Relaxed structures: P-3m1 SrMg2Bi2(10-11) on P-3m1 BaMg2Bi2(10-11)

1 cell of SrMg2Bi2(10-11) on 1 of BaMg2Bi2(10-11), with [1-210] along [1-210]; the film is strained by +3.4% and +1.4% in the plane and −0.9% along its normal. The learned potential PET-MAD placed the film on the substrate, for up to three pairs of terminations. DFT then relaxed up to 6 Å on each side of the interface, with the rest of the substrate held and the rest of the film rigid, and the same atoms of each slab alone.

The interface (6 Ba, 24 Bi, 24 Mg and 6 Sr atoms), relaxed in r2SCAN+rVV10:
60
Lattice="4.8605 0 0 -2.4302 9.2601 0 0 0 56" pbc="T T F"
Mg 2.426 4.896 7.065
Bi -0.002 6.357 7.355
Ba 2.429 8.946 7.641
Bi 2.429 2.222 7.885
Mg -0.002 3.629 8.786
Mg 0.001 6.782 10.29
Bi 2.43 8.273 11.144
Ba 2.43 1.607 11.426
Bi 0 4.191 11.683
Mg 2.43 5.658 12.509
Mg 2.43 8.728 14.093
Bi 2.43 0.936 14.919
Ba 0 3.52 15.175
Bi 2.43 6.104 15.432
Mg 0 7.572 16.258
Mg 2.43 1.382 17.842
Bi 0 2.849 18.668
Ba 2.43 5.433 18.925
Bi 0 8.017 19.181
Mg 0 0.225 20.007
Mg 0 3.295 21.591
Bi 2.43 4.763 22.417
Ba 0.001 7.344 22.677
Bi 0 0.666 22.93
Mg 2.43 2.137 23.769
Mg 2.439 5.188 25.356
Bi 0.009 6.666 26.163
Ba -2.421 9.251 26.413
Bi 2.439 2.559 26.708
Mg 0.011 4.035 27.502
Mg 0.012 7.122 29.086
Bi 2.442 8.643 29.875
Sr 2.443 1.914 30.115
Bi 0.012 4.434 30.403
Mg 2.443 5.953 31.176
Mg 2.454 9.083 32.756
Bi 2.452 1.355 33.495
Sr 0.03 3.878 33.779
Bi 2.451 6.388 34.064
Mg 0.02 7.927 34.823
Mg 2.453 1.807 36.392
Bi 0.022 3.343 37.149
Sr 2.452 5.86 37.43
Bi 0.021 8.378 37.712
Mg 0.02 0.656 38.471
Mg 0.023 3.797 40.039
Bi 2.453 5.333 40.797
Sr 0.021 7.85 41.078
Bi 0.021 1.108 41.359
Mg 2.45 2.646 42.118
Mg 2.453 5.787 43.687
Bi 0.022 7.323 44.444
Sr 0.021 0.579 44.725
Bi 2.451 3.128 45.01
Mg 0.023 4.681 45.83
Mg 0.028 7.904 47.31
Bi 0.026 0.07 48.197
Sr 2.461 2.535 48.317
Bi 0.03 5.068 48.739
Mg 2.458 6.572 48.935

The strained slab of P-3m1 SrMg2Bi2(10-11) alone (12 Bi, 12 Mg and 6 Sr atoms), relaxed in r2SCAN+rVV10:
30
Lattice="4.8605 0 0 -2.4302 9.2601 0 0 0 33.6" pbc="T T F"
Mg 0.019 7.164 7.099
Bi 2.449 8.673 7.319
Sr 2.449 1.923 7.771
Bi 0.017 4.391 7.827
Mg 2.448 5.829 8.761
Mg 2.452 9.058 10.253
Bi 2.453 1.34 11.059
Sr 0.021 3.892 11.305
Bi 2.451 6.388 11.625
Mg 0.02 7.927 12.384
Mg 2.453 1.807 13.953
Bi 0.022 3.343 14.71
Sr 2.452 5.86 14.991
Bi 0.021 8.378 15.273
Mg 0.02 0.656 16.032
Mg 0.023 3.797 17.6
Bi 2.453 5.333 18.358
Sr 0.021 7.85 18.639
Bi 0.021 1.108 18.92
Mg 2.45 2.646 19.679
Mg 2.453 5.787 21.248
Bi 0.022 7.323 22.006
Sr 0.021 0.579 22.287
Bi 2.451 3.128 22.571
Mg 0.023 4.681 23.391
Mg 0.028 7.904 24.871
Bi 0.026 0.07 25.758
Sr 2.461 2.535 25.878
Bi 0.03 5.068 26.3
Mg 2.458 6.572 26.496
